Relaxed point defects in BiIn3S4 (Cc)

Each is one defect in a periodic cell, named by the atoms that it adds and removes. Nearby atoms may have rearranged, and its site needn't be the most stable one. Unless it was free, the lattice is the bulk crystal's, which may come from another functional.

One interstitial P atom (Bi6In18PS24, charge -1), loosely relaxed in r2SCAN+rVV10:
49
Lattice="4.866 -3.5739 8.4573 -1.8342 7.1478 8.5003 -8.5344 -3.5739 8.5433" pbc="T T T"
S -0.714 1.518 2.297
Bi -0.875 -0.626 4.257
S -1.901 -2.04 6.308
S 1.003 -0.589 6.542
In -0.802 2.813 6.472
In -3.961 0.768 6.652
In 2.583 -2.497 6.865
Bi -1.602 0.65 8.357
S -3.509 -1.975 9.112
S 0.303 -2.837 9.642
S -6.343 0.687 9.571
In -5.015 2.925 9.639
S 0.157 4.492 9.627
S -2.779 1.916 10.372
In 1.766 -0.956 10.525
In -4.856 -0.795 10.913
In 1.596 2.869 10.914
In -2.009 4.356 10.877
In 1.613 -4.512 11.042
In -1.885 -2.837 10.988
S -6.212 -2.887 11.263
S 0.208 0.819 11.52
Bi -2.663 -0.583 12.775
S 2.119 -1.51 13.224
S -4.39 1.945 13.373
S -4.428 -5.19 13.538
S -7.217 -0.656 13.612
In -5.801 -3.01 13.758
S -0.599 -4.393 13.934
In -5.849 4.104 13.925
In 0.794 0.713 13.997
S -0.541 2.938 14.015
S 3.036 1.629 14.634
S -3.733 -1.927 14.74
In -5.76 0.683 15.166
In -2.738 2.78 15.175
In -2.781 -4.387 15.383
S -0.573 -0.759 15.511
S -7.234 2.759 15.553
Bi -3.528 0.628 16.992
Bi -3.655 -6.747 17.063
S -6.506 -1.522 17.139
P -5.387 -3.277 17.328
S 1.084 1.563 17.587
In -6.715 3.008 18.045
S -4.644 1.904 18.993
In -3.722 -2.899 19.294
S -1.614 0.515 19.891
Bi -4.537 -0.625 21.083

One interstitial P atom (Bi6In18PS24, charge +1), loosely relaxed in r2SCAN+rVV10:
49
Lattice="4.866 -3.5739 8.4573 -1.8342 7.1478 8.5003 -8.5344 -3.5739 8.5433" pbc="T T T"
Bi -0.932 -0.531 4.033
S -1.874 -1.838 6.136
In 2.639 -2.607 6.566
In -4.2 0.818 6.732
S 1.158 -0.584 6.883
In -0.748 2.831 6.938
Bi -1.877 0.446 8.392
S -3.628 -1.944 9.107
In 1.768 -0.57 9.347
S 0.246 -2.834 9.405
S 0.29 4.256 9.508
S -6.485 0.685 9.745
In -5.064 2.848 9.797
S 3.818 -1.641 10.402
S -2.807 1.841 10.452
In 1.617 -4.376 10.775
In -1.875 -2.789 10.866
In -1.878 4.259 10.891
In -4.954 -0.816 10.963
S 0.283 0.42 11.164
S -6.435 -2.867 11.257
P 1.818 0.168 12.644
Bi -2.681 -0.604 12.752
S -4.592 -5.079 13.26
S 2.131 -1.792 13.324
S -4.471 2.04 13.318
S -0.655 -4.318 13.798
In -5.893 -2.902 13.785
S -7.327 -0.698 13.833
S -0.627 2.9 13.811
In -5.835 4.222 13.883
S -3.758 -1.947 14.744
In 0.804 1.061 14.847
S 3.319 1.727 15.006
In -2.847 -4.382 15.057
In -5.798 0.83 15.102
In -2.801 2.886 15.179
S -7.168 2.912 15.572
S -0.72 -0.744 15.71
Bi -3.647 -6.562 16.935
Bi -3.608 0.617 16.966
S 1.136 1.499 17.51
S -5.43 -1.947 17.708
In -6.807 2.978 18.116
S -4.672 1.916 18.97
In -6.829 -0.818 19.493
In -3.812 -2.806 19.575
S -1.579 0.701 19.84
Bi -4.549 -0.512 21.363

One interstitial P atom (Bi6In18PS24, charge +3), loosely relaxed in r2SCAN+rVV10:
49
Lattice="4.866 -3.5739 8.4573 -1.8342 7.1478 8.5003 -8.5344 -3.5739 8.5433" pbc="T T T"
P -1.741 0.518 3.474
Bi 0.093 -1.28 4.392
S -1.848 -1.854 6.088
In -4.015 0.679 6.604
In 2.623 -2.618 6.82
In -0.755 2.853 6.92
S 1.274 -0.532 7.189
Bi -1.816 0.47 8.416
S -3.702 -1.937 9.116
S 0.221 4.268 9.405
S 0.082 -2.686 9.457
S -6.539 0.693 9.535
In -5.14 2.879 9.521
In 1.594 -0.527 9.756
S -2.98 1.807 10.361
S 3.834 -1.711 10.455
In 1.372 -4.413 10.626
In -2.058 4.155 10.557
In -2.024 -2.773 10.946
In 1.617 2.787 10.894
In -5.054 -0.78 10.953
S -6.433 -2.918 11.4
S 0.219 0.742 11.5
Bi -2.791 -0.572 12.782
S 2.352 -1.691 13.253
S -4.516 2.05 13.387
S -4.58 -5.087 13.506
S -0.659 -4.363 13.788
S -7.331 -0.701 13.848
In -5.876 4.188 13.868
In -5.841 -2.831 14
In 0.692 0.9 14
S -0.714 3.027 13.991
S 2.966 1.617 14.693
S -3.691 -1.9 14.857
In -5.901 0.878 15.145
In -2.752 -4.367 15.302
In -2.908 2.856 15.315
S -0.522 -0.785 15.359
S -7.334 2.919 15.554
Bi -3.625 -6.779 16.958
Bi -3.74 0.55 17.02
S 1.006 1.562 17.493
S -5.469 -2.052 17.789
In -6.869 3.016 18.112
S -4.751 1.925 19.036
In -3.623 -2.475 19.612
S -1.575 0.65 19.789
Bi -4.767 -0.261 21.307

One interstitial P atom (Bi6In18PS24, charge -2, atomic moments summing to 0.7 μB), loosely relaxed in r2SCAN+rVV10:
49
Lattice="4.866 -3.5739 8.4573 -1.8342 7.1478 8.5003 -8.5344 -3.5739 8.5433" pbc="T T T"
Bi -0.979 -0.425 4.216
S -1.996 -1.791 6.232
In 2.616 -2.698 6.643
In -4.022 0.817 6.691
In -0.999 2.913 6.796
S 1.131 -0.688 7.049
Bi -1.769 0.609 8.493
S -3.602 -1.925 9.19
S 0.182 -2.832 9.65
In 1.683 -0.763 9.722
S -6.376 0.749 9.683
In -5.03 2.946 9.659
S 0.155 4.515 9.691
S 3.827 -2.111 10.452
S -2.815 1.985 10.495
In 1.637 -4.386 10.936
In -1.951 -2.808 11.043
In -4.854 -0.692 11.003
In -2.066 4.443 10.955
S 0.352 0.724 11.268
S -6.344 -2.715 11.417
In 1.209 3.189 11.555
Bi -2.609 -0.525 12.804
S -4.542 2.131 13.307
S -4.555 -5.036 13.433
S 2.206 -1.545 13.358
S -0.553 2.893 13.689
S -0.661 -4.281 13.839
In 0.873 0.624 13.85
In -5.925 4.239 13.871
In -5.884 -2.934 13.976
S -7.3 -0.744 14.04
S 3.052 1.662 14.615
S -3.674 -1.888 14.772
In -5.784 0.933 15.125
In -2.834 3.027 15.276
In -2.763 -4.347 15.37
S -0.565 -0.666 15.521
S -7.278 2.92 15.584
Bi -3.656 -6.86 16.89
Bi -3.541 0.466 16.874
S -4.9 -2.851 17.513
S 1.096 1.614 17.568
P -5.395 -0.966 18.114
In -6.828 3.085 18.175
S -4.651 1.999 18.942
In -3.578 -3.333 19.819
S -1.625 0.685 19.787
Bi -4.534 -0.57 20.789

One interstitial P atom (Bi6In18PS24, atomic moments summing to 0.6 μB), loosely relaxed in r2SCAN+rVV10:
49
Lattice="4.866 -3.5739 8.4573 -1.8342 7.1478 8.5003 -8.5344 -3.5739 8.5433" pbc="T T T"
S -0.733 1.513 2.275
Bi -0.818 -0.648 4.268
S -1.849 -2 6.328
In -0.788 2.843 6.527
In -3.991 0.809 6.623
S 1.207 -0.537 6.714
In 2.644 -2.578 6.82
Bi -1.678 0.629 8.351
S -3.481 -1.989 9.113
S -6.368 0.671 9.579
In -5.046 2.93 9.631
S 0.122 4.49 9.588
S 0.297 -2.861 9.693
S -2.824 1.91 10.358
In 1.688 -0.964 10.616
In -4.836 -0.793 10.895
In 1.459 2.848 10.94
In -2.031 4.345 10.851
In 1.684 -4.502 11.021
In -1.901 -2.894 11.01
S -6.211 -2.9 11.241
S 0.099 0.802 11.547
Bi -2.659 -0.639 12.793
S 2.127 -1.468 13.231
S -4.345 2.009 13.341
S -4.356 -5.259 13.502
S -7.233 -0.658 13.593
In -5.763 -3.034 13.693
S -0.58 -4.383 13.898
In -5.802 4.131 13.922
In 0.779 0.735 14.014
S -0.552 2.964 13.981
S 3.023 1.674 14.625
S -3.741 -1.987 14.754
In -5.748 0.745 15.063
In -2.722 2.788 15.215
In -2.721 -4.399 15.368
S -0.608 -0.738 15.513
S -7.232 2.788 15.516
Bi -3.573 0.582 16.953
Bi -3.628 -6.73 17.057
S -6.411 -1.445 17.185
P -5.517 -3.287 17.381
S 1.086 1.572 17.563
In -6.718 2.994 18.011
S -4.669 1.859 18.963
In -3.679 -3.017 19.419
S -1.573 0.577 19.88
Bi -4.645 -0.551 21.06

One interstitial P atom (Bi6In18PS24, charge +2, atomic moments summing to 0.7 μB), loosely relaxed in r2SCAN+rVV10:
49
Lattice="4.866 -3.5739 8.4573 -1.8342 7.1478 8.5003 -8.5344 -3.5739 8.5433" pbc="T T T"
Bi -0.85 -0.329 3.971
S -1.935 -1.697 6.045
In -3.992 0.768 6.688
In -0.895 2.706 6.689
S 1.222 -0.829 6.997
Bi -1.817 0.615 8.566
S -3.671 -2.174 9.18
In 1.784 -0.534 9.47
In -5.138 2.983 9.544
S -6.439 0.702 9.626
S 0.318 4.202 9.565
S -0.016 -2.823 9.813
S 3.887 -1.654 10.394
S -2.896 2.215 10.36
In -4.977 -0.857 10.93
In 1.721 2.698 11.01
In 1.487 -4.387 11.212
In -2.21 -3.044 11.207
S 0.295 0.549 11.242
In -1.589 4.283 11.226
S -6.402 -2.929 11.42
Bi -2.737 -0.63 12.789
S 2.251 -1.669 13.308
S -4.406 -5.082 13.393
S -4.343 2.043 13.547
S -0.377 2.96 13.455
S -0.573 -4.33 13.79
In 0.839 0.483 13.754
In -5.875 -3.004 13.935
S -7.242 -0.753 13.947
In -5.89 4.139 14.001
In -2.523 3.293 14.675
S -3.751 -1.925 14.819
S 2.877 1.481 14.871
In 1.013 4.349 15.115
In -2.705 -4.293 15.179
In -5.768 0.798 15.272
S -0.613 -0.764 15.429
S -7.322 2.783 15.56
Bi -3.444 -6.495 16.992
P -1.935 2.591 17.021
S 0.079 2.049 17.097
Bi -3.688 0.261 17.198
S -5.359 -1.942 17.722
In -6.872 2.857 18.186
S -4.756 1.69 19.126
In -3.669 -2.863 19.561
S -1.545 0.56 19.92
Bi -4.589 -0.711 21.413

One interstitial Zn atom (Bi6In18S24Zn, charge +2), loosely relaxed in r2SCAN+rVV10:
49
Lattice="4.866 -3.5739 8.4573 -1.8342 7.1478 8.5003 -8.5344 -3.5739 8.5433" pbc="T T T"
Bi -1.022 -0.453 4.137
S -2.404 1.769 5.04
S -1.934 -1.866 6.194
In 2.731 -2.663 6.535
S 1.203 -0.706 6.831
In -4.01 0.785 6.755
In -0.779 2.773 6.966
Bi -1.793 0.458 8.535
S -3.778 -2.031 9.095
S 0.202 -2.845 9.397
In 1.693 -0.642 9.381
S 0.178 4.316 9.365
S -6.54 0.665 9.742
In -5.036 2.789 9.906
S 3.783 -1.802 10.301
S -2.775 1.785 10.549
In -1.922 -2.687 10.84
In 1.537 -4.353 10.861
In -5.067 -0.905 10.987
In -1.793 4.208 11.114
S 0.584 0.55 11.343
S -6.437 -2.979 11.439
Zn 2.529 0.311 12.585
Bi -2.753 -0.468 12.662
S -4.391 -5.097 13.321
S -4.522 2.087 13.313
S -0.593 -4.22 13.791
S -7.359 -0.663 13.874
S -0.593 2.788 13.908
In -5.928 4.244 13.889
In -5.922 -2.766 13.958
S 2.992 1.505 14.521
S -3.687 -1.92 14.692
In -5.886 0.922 15.099
In -2.696 -4.275 15.224
In -2.847 2.871 15.178
In 0.673 1.141 15.289
S -7.383 2.917 15.47
S -0.657 -0.847 15.78
Bi -3.575 -6.575 16.894
Bi -3.654 0.518 16.876
S -5.468 -2.053 17.432
S 1.193 1.506 17.702
In -6.919 2.957 18.081
S -4.667 1.941 18.887
In -6.895 -0.868 19.112
In -3.881 -2.9 19.446
S -1.638 0.677 19.816
Bi -4.796 0.031 20.891

One interstitial Zn atom (Bi6In18S24Zn), loosely relaxed in r2SCAN+rVV10:
49
Lattice="4.866 -3.5739 8.4573 -1.8342 7.1478 8.5003 -8.5344 -3.5739 8.5433" pbc="T T T"
Bi -0.968 -0.494 4.073
S -1.971 -1.82 6.132
S 1.059 -0.604 6.362
In 2.582 -2.592 6.596
In -4.119 0.654 6.726
In -0.802 2.77 6.812
Bi -1.814 0.493 8.517
In 1.345 0.137 8.833
S -3.477 -2.06 9.142
S 0.326 4.18 9.598
S -6.436 0.654 9.672
In -5.001 2.834 9.685
S 0.31 -2.718 9.891
S 3.773 -1.577 10.544
S -2.794 1.842 10.532
In -4.862 -0.838 10.898
In -1.887 4.314 10.915
In -1.934 -2.979 11.05
S -6.416 -2.887 11.123
In 1.736 2.712 11.083
Zn 1.504 -1.339 11.339
S 0.359 0.629 11.776
Bi -2.672 -0.676 12.814
S -4.478 -5.186 13.298
S -4.451 2.052 13.382
S 2.23 -1.743 13.497
In -5.798 -2.962 13.568
S -0.708 -4.398 13.789
S -7.299 -0.705 13.783
S -0.682 2.925 13.93
In -5.893 4.133 13.872
In 0.707 0.788 14.276
S -3.806 -2.012 14.774
S 3.008 1.581 14.868
In -5.808 0.806 15.102
In -2.848 -4.423 15.156
In -2.859 2.963 15.316
S -0.676 -0.821 15.576
S -7.293 2.84 15.582
Bi -3.626 0.554 16.972
Bi -3.824 -6.529 17.059
S 1.108 1.441 17.528
S -5.257 -1.739 17.761
In -6.775 2.896 18.076
S -4.694 1.791 19.007
In -0.235 2.53 19.371
In -3.68 -2.879 19.58
S -1.659 0.507 19.811
Bi -4.527 -0.68 21.373

One interstitial Zn atom (Bi6In18S24Zn, charge +1, atomic moments summing to 0.6 μB), loosely relaxed in r2SCAN+rVV10:
49
Lattice="4.866 -3.5739 8.4573 -1.8342 7.1478 8.5003 -8.5344 -3.5739 8.5433" pbc="T T T"
Bi -0.946 -0.543 4.125
S -1.958 -1.885 6.168
S 1.102 -0.68 6.51
In 2.627 -2.684 6.63
In -4.182 0.684 6.7
In -0.795 2.822 6.872
Bi -1.863 0.504 8.5
In 1.225 0.174 8.872
S -3.531 -2.018 9.128
S 0.312 4.219 9.58
S -6.445 0.672 9.65
In -5.001 2.848 9.706
S 0.349 -2.685 9.864
S -2.787 1.837 10.543
S 3.81 -1.599 10.565
In -4.915 -0.839 10.912
In -1.882 4.308 10.912
In -1.929 -2.915 11.015
S -6.406 -2.903 11.206
Zn 1.579 -1.37 11.353
S 0.412 0.634 11.665
Bi -2.703 -0.649 12.791
S -4.476 -5.209 13.34
S -4.515 2.02 13.343
S 2.21 -1.716 13.53
In -5.801 -2.986 13.657
S -0.724 -4.399 13.799
S -7.317 -0.744 13.825
S -0.644 2.867 13.892
In -5.912 4.145 13.882
In 0.761 0.718 14.204
S -3.785 -1.991 14.772
S 3.019 1.613 14.817
In -5.841 0.794 15.122
In -2.849 -4.411 15.2
In -2.85 2.863 15.156
S -0.668 -0.793 15.589
S -7.301 2.845 15.583
Bi -3.616 0.596 16.954
Bi -3.772 -6.557 17.083
S 1.158 1.436 17.536
S -5.387 -1.833 17.693
In -6.785 2.931 18.086
S -4.679 1.847 18.99
In -0.176 2.564 19.35
In -3.698 -2.874 19.561
In -6.793 -0.808 19.596
S -1.628 0.575 19.811
Bi -4.52 -0.632 21.326

One interstitial Ag atom (AgBi6In18S24, charge +1), loosely relaxed in r2SCAN+rVV10:
49
Lattice="4.866 -3.5739 8.4573 -1.8342 7.1478 8.5003 -8.5344 -3.5739 8.5433" pbc="T T T"
Bi -0.929 -0.502 4.263
S -1.908 -1.962 6.234
In -0.956 2.898 6.618
In -3.991 0.916 6.728
In 2.612 -2.696 6.775
S 1.224 -0.597 6.966
Bi -1.705 0.699 8.484
S -4.105 -1.904 8.852
S 0.466 -2.794 9.355
S 0.2 4.35 9.481
In 1.721 -0.57 9.621
In -5.035 3.071 9.654
Ag -1.845 -2.164 9.778
S -2.839 1.988 10.466
S 3.884 -1.608 10.57
In -5.188 -0.839 10.818
In 1.669 -4.311 10.927
In -1.906 4.457 10.922
S 0.279 0.713 11.328
S -6.361 -2.968 11.431
In -2.438 -3.421 12.2
Bi -2.95 -0.177 12.506
S 2.15 -1.517 13.329
S -4.398 1.959 13.371
S -4.287 -4.972 13.573
S -7.348 -0.7 13.795
S -0.57 2.936 13.825
In 0.794 0.673 13.859
In -5.899 4.224 13.928
In -5.858 -2.875 13.952
S -0.691 -4.289 14.063
S -3.714 -1.735 14.661
S 2.924 1.701 14.74
In -5.849 0.776 15.118
In -2.685 2.796 15.26
S -7.313 2.798 15.408
S -0.615 -0.64 15.528
In -2.768 -4.093 15.621
Bi -3.666 0.494 16.944
Bi -3.651 -6.492 17.104
S -5.517 -1.984 17.633
S 1.168 1.628 17.617
In -6.871 2.969 18.031
S -1.69 -2.685 18.068
S -4.815 1.774 18.9
In -6.893 -0.748 19.408
In -3.814 -2.716 19.525
S -1.577 0.758 19.902
Bi -4.692 -0.463 21.258

One interstitial Ag atom (AgBi6In18S24, charge +3), loosely relaxed in r2SCAN+rVV10:
49
Lattice="4.866 -3.5739 8.4573 -1.8342 7.1478 8.5003 -8.5344 -3.5739 8.5433" pbc="T T T"
Bi -1.077 0.173 4.073
S -1.943 -1.757 5.983
In -4.039 0.663 6.705
In -0.935 2.969 6.705
In 2.625 -2.666 6.942
S 1.245 -0.566 7.295
Bi -1.676 0.622 8.373
Ag -1.812 -2.435 8.576
S -4.186 -1.876 8.815
S -3.503 5.001 9.182
In -5.001 2.866 9.61
S -6.509 0.751 9.685
S 0.272 -2.784 9.867
In 1.613 -0.592 9.876
S -2.879 1.689 10.365
S 3.93 -1.424 10.513
In -1.785 4.053 10.745
In 1.805 -4.522 10.809
In -5.077 -0.88 10.936
In -1.743 -3.18 11.54
S -6.403 -2.994 11.453
S 0.302 0.899 11.481
Bi -2.806 -0.623 12.658
S 2.129 -1.585 13.335
S -4.392 2.002 13.331
In -2.388 3.572 13.39
S -4.695 -5.219 13.508
S -0.716 -4.379 13.775
S -7.338 -0.723 13.825
In -5.867 4.113 13.82
In -5.941 -2.977 13.988
In 0.669 0.796 14.028
S 2.898 1.717 14.736
S -3.754 -1.949 14.757
S -0.822 2.633 15.023
In -5.858 0.855 15.089
In -2.841 -4.369 15.227
S -7.327 2.826 15.396
S -0.57 -0.83 15.516
Bi -3.827 0.105 16.934
Bi -3.577 -6.494 17.134
S -5.294 -1.84 17.792
S -8.206 0.718 17.959
In -6.854 3.005 18.069
S -4.681 1.923 18.834
In -6.763 -0.615 19.511
In -3.578 -2.639 19.735
S -1.513 0.685 19.759
Bi -4.608 -0.393 21.36

One interstitial Ag atom (AgBi6In18S24, charge -1), relaxed in r2SCAN+rVV10:
49
Lattice="4.866 -3.5739 8.4573 -1.8342 7.1478 8.5003 -8.5344 -3.5739 8.5433" pbc="T T T"
Bi -0.896 -0.511 4.273
S -1.859 -1.902 6.291
In -0.873 2.851 6.649
In 2.659 -2.737 6.786
In -3.992 0.89 6.772
S 1.31 -0.593 6.945
Bi -1.722 0.619 8.543
S -4.077 -1.989 8.868
S 0.467 -2.743 9.365
S 0.185 4.287 9.495
In 1.795 -0.582 9.609
S -6.488 0.865 9.602
In -5.06 3.102 9.662
Ag -1.798 -1.92 10.086
S -2.808 2.039 10.463
S 3.946 -1.629 10.576
In 1.691 -4.262 10.917
In -5.092 -0.867 10.864
In -1.889 4.472 10.934
S 0.358 0.736 11.309
S -6.323 -3.026 11.426
In -2.398 -3.627 12.152
Bi -2.698 -0.152 12.304
S -4.481 2.129 13.272
S 2.156 -1.55 13.364
S -4.274 -5.116 13.566
S -7.287 -0.743 13.723
In 0.809 0.654 13.835
S -0.573 2.921 13.841
In -5.768 -2.927 13.902
In -5.87 4.209 13.92
S -0.655 -4.345 14.124
S -3.597 -1.839 14.502
S 2.93 1.673 14.734
In -5.806 0.8 14.975
In -2.751 2.816 15.172
S -7.326 2.759 15.425
S -0.599 -0.636 15.509
In -2.786 -4.082 15.638
Bi -3.629 0.448 16.8
Bi -3.565 -6.524 17.104
S -5.433 -2.014 17.622
S 1.189 1.643 17.623
In -6.888 2.926 17.991
S -4.877 1.607 18.768
In -6.779 -0.719 19.387
In -3.729 -2.758 19.534
S -1.617 0.847 19.832
Bi -4.607 -0.521 21.29

One interstitial Ag atom (AgBi6In18S24, charge +2, atomic moments summing to 0.7 μB), loosely relaxed in r2SCAN+rVV10:
49
Lattice="4.866 -3.5739 8.4573 -1.8342 7.1478 8.5003 -8.5344 -3.5739 8.5433" pbc="T T T"
Bi -1.063 0.173 4.048
S -1.968 -1.773 5.976
In -0.886 2.982 6.701
In -3.96 0.632 6.75
In 2.606 -2.644 6.905
S 1.153 -0.596 7.031
Bi -1.561 0.658 8.413
Ag -1.785 -2.421 8.549
S -4.156 -1.844 8.806
S -3.508 4.999 9.214
In -5.007 2.857 9.642
S -6.527 0.75 9.708
In 1.535 -0.449 9.767
S 0.267 -2.735 9.881
S -2.867 1.689 10.367
S 3.885 -1.47 10.5
In 1.779 -4.497 10.815
In -1.786 4.054 10.787
In -5.038 -0.849 10.933
S -6.382 -2.973 11.386
In -1.726 -3.18 11.529
S 0.239 0.941 11.666
Bi -2.773 -0.645 12.688
S -4.421 2.013 13.276
S 2.183 -1.585 13.379
In -2.39 3.549 13.43
S -4.647 -5.245 13.473
S -0.693 -4.355 13.781
S -7.311 -0.699 13.794
In -5.886 4.115 13.814
In -5.94 -3 13.897
In 0.64 0.844 14.141
S -3.778 -1.974 14.753
S 2.921 1.721 14.766
In -5.792 0.839 15.079
S -0.879 2.646 15.137
In -2.836 -4.376 15.206
S -7.296 2.798 15.415
S -0.539 -0.874 15.556
Bi -3.796 0.124 16.978
Bi -3.601 -6.499 17.114
S -5.402 -1.881 17.755
S -8.207 0.722 18.008
In -6.826 3.01 18.041
S -4.681 1.908 18.846
In -6.795 -0.679 19.541
In -3.658 -2.709 19.695
S -1.538 0.692 19.752
Bi -4.596 -0.439 21.333

One interstitial O atom (Bi6In18OS24, charge -2), loosely relaxed in r2SCAN+rVV10:
49
Lattice="4.866 -3.5739 8.4573 -1.8342 7.1478 8.5003 -8.5344 -3.5739 8.5433" pbc="T T T"
O -2.792 -0.967 3.99
Bi -0.737 -0.718 4.597
In -3.953 0.881 6.473
S -1.767 -2.073 6.554
S 1.373 -0.75 7.012
In -0.942 2.922 6.986
Bi -1.875 0.309 8.419
S -3.8 -1.919 9.146
S -3.509 5.135 9.252
S 0.122 -2.707 9.544
S -6.503 0.684 9.589
In -4.952 2.855 9.566
S 0.12 4.315 9.587
In 1.744 -0.608 9.661
S -2.854 1.744 10.424
S 3.856 -1.743 10.508
In -2.08 -2.782 10.947
In 1.614 2.774 10.881
In -5.146 -0.858 11.018
In -1.92 4.17 11.146
S 0.251 0.647 11.322
S -6.401 -2.951 11.735
Bi -2.812 -0.481 12.68
S -4.413 2.219 13.244
S 2.346 -1.421 13.33
S -4.324 -5.175 13.481
In -5.685 4.517 13.518
S -0.693 -4.098 13.676
In 0.957 0.655 13.826
S -0.544 2.832 13.872
S -7.34 -0.536 13.993
In -5.912 -2.669 14.185
S 3.031 1.821 14.657
S -3.659 -1.867 14.814
S -7.336 3.331 15.02
In -5.981 1.263 15.055
In -2.73 2.667 15.173
In 1.033 4.316 15.178
In -2.651 -4.282 15.269
S -0.51 -0.652 15.501
Bi -3.86 0.558 16.926
Bi -3.425 -6.494 17.079
S -5.553 -2.024 17.633
In -7.089 3.046 18.032
S -4.779 1.981 18.955
In -0.392 2.651 18.991
S -1.71 0.559 19.465
In -3.768 -2.794 19.584
Bi -4.619 -0.276 21.168

One interstitial O atom (Bi6In18OS24), loosely relaxed in r2SCAN+rVV10:
49
Lattice="4.866 -3.5739 8.4573 -1.8342 7.1478 8.5003 -8.5344 -3.5739 8.5433" pbc="T T T"
Bi -0.97 -0.556 4.197
S -2.023 -1.971 6.165
In 2.228 -2.653 6.417
In -1.028 2.826 6.676
In -4.051 0.728 6.833
S 0.957 -0.537 6.921
O 2.938 -2.575 8.344
Bi -1.737 0.654 8.58
S -3.648 -2.027 9.132
S -3.572 5.036 9.077
S 0.203 -2.859 9.521
In 1.923 -0.879 9.479
S -6.381 0.751 9.637
In -4.932 2.964 9.674
S -2.797 1.895 10.621
In 1.746 -4.408 10.73
In 1.722 2.576 10.818
In -1.875 -2.752 10.929
S 4.055 -1.517 10.887
In -1.847 4.352 10.932
In -4.955 -0.831 10.951
S 0.399 0.506 11.294
S -6.31 -2.939 11.39
Bi -2.713 -0.541 12.735
S 2.129 -1.729 13.427
S -4.731 1.943 13.375
S -4.567 -5.156 13.6
In 0.778 0.474 13.831
S -0.776 2.697 13.779
S -7.381 -0.699 13.901
In -6.034 4.162 13.874
S -0.72 -4.319 13.96
In -5.953 -2.901 13.978
S 2.859 1.638 14.645
S -3.773 -1.888 14.737
In -2.971 2.763 15.076
In -5.994 0.827 15.285
In -2.831 -4.242 15.363
S -0.635 -0.742 15.557
S -7.419 2.907 15.637
Bi -3.678 0.611 17.026
Bi -3.523 -6.349 17.403
S -5.434 -2.203 17.579
S -8.187 0.687 18.122
In -6.748 2.921 18.166
S -4.621 1.948 19.097
In -3.654 -2.658 19.476
S -1.544 0.719 19.775
Bi -4.639 -0.494 21.248

One interstitial O atom (Bi6In18OS24, charge +2), loosely relaxed in r2SCAN+rVV10:
49
Lattice="4.866 -3.5739 8.4573 -1.8342 7.1478 8.5003 -8.5344 -3.5739 8.5433" pbc="T T T"
Bi -0.909 -0.301 4.269
S -2.038 -1.766 6.204
In 2.695 -2.734 6.733
In -0.99 2.893 6.796
In -4.067 0.965 6.858
S 1.131 -0.807 7.332
Bi -1.784 0.74 8.643
S -3.451 -2.071 9.34
S -6.381 0.839 9.713
In -4.97 3.125 9.733
In -1.424 -3.382 9.854
In 1.533 -0.878 9.866
O 0.447 -2.66 10.431
S 3.864 -1.636 10.546
S -2.796 2.115 10.625
In 1.702 -4.247 11.018
In -4.996 -0.797 10.993
In 1.631 2.729 10.988
In -1.842 4.611 10.957
S -6.393 -2.802 11.447
S 0.25 0.636 11.391
Bi -2.905 -0.095 12.809
S -4.604 -4.972 13.514
S 2.181 -1.504 13.467
S -4.488 1.875 13.47
S -0.419 3.037 13.545
S -0.72 -4.044 13.932
In 0.795 0.659 13.936
S -7.35 -0.698 14.018
In -5.993 -2.91 14.131
In -6.146 4.513 14.052
In -2.673 3.226 14.542
S -3.784 -1.769 14.742
S 2.923 1.7 14.828
In -2.854 -4.195 15.278
In -5.946 0.868 15.374
S -0.641 -0.559 15.626
S -7.245 2.99 15.685
S -2.14 2.291 16.716
Bi -3.579 -6.48 17.061
Bi -3.832 0.081 17.159
S -5.5 -2.027 17.742
S 1.185 1.73 17.682
S -8.222 0.782 18.132
In -6.78 2.946 18.389
S -4.669 1.773 19.148
In -3.739 -2.789 19.539
S -1.493 0.793 19.991
Bi -4.622 -0.559 21.321

One interstitial O atom (Bi6In18OS24, charge +1, atomic moments summing to 0.7 μB), loosely relaxed in r2SCAN+rVV10:
49
Lattice="4.866 -3.5739 8.4573 -1.8342 7.1478 8.5003 -8.5344 -3.5739 8.5433" pbc="T T T"
Bi -1.094 -0.537 4.19
S -2.058 -1.97 6.159
In 2.21 -2.597 6.335
In -0.973 2.866 6.739
S 0.908 -0.496 6.808
In -4.01 0.703 6.874
O 2.909 -2.564 8.272
Bi -1.661 0.665 8.599
S -3.641 -2.013 9.113
S -3.454 5.086 9.308
In 1.925 -0.905 9.44
S 0.163 -2.843 9.463
S -6.38 0.773 9.636
In -4.911 2.972 9.737
S -2.786 1.861 10.628
In 1.615 -4.374 10.743
In 1.738 2.525 10.826
In -1.904 -2.764 10.918
S 4.036 -1.55 10.86
In -4.953 -0.825 10.926
In -1.741 4.208 11.087
S -6.337 -2.921 11.344
S 0.424 0.443 11.328
Bi -2.717 -0.558 12.735
S -4.745 1.976 13.34
S 2.233 -1.792 13.475
S -4.559 -5.115 13.552
S -0.791 2.725 13.713
In 0.807 0.467 13.828
In -5.948 -2.864 13.92
S -7.39 -0.668 13.868
In -6.077 4.165 13.889
S -0.705 -4.292 13.973
S -3.78 -1.865 14.747
S 2.839 1.639 14.69
In -2.981 2.755 15.049
In -5.984 0.839 15.243
In -2.841 -4.227 15.355
S -0.53 -0.703 15.617
S -7.44 2.891 15.662
Bi -3.687 0.584 16.997
Bi -3.548 -6.36 17.356
S -5.45 -2.235 17.564
S -8.187 0.664 18.194
In -6.744 2.933 18.165
S -4.627 1.927 19.074
In -3.655 -2.684 19.487
S -1.584 0.719 19.767
Bi -4.648 -0.506 21.264
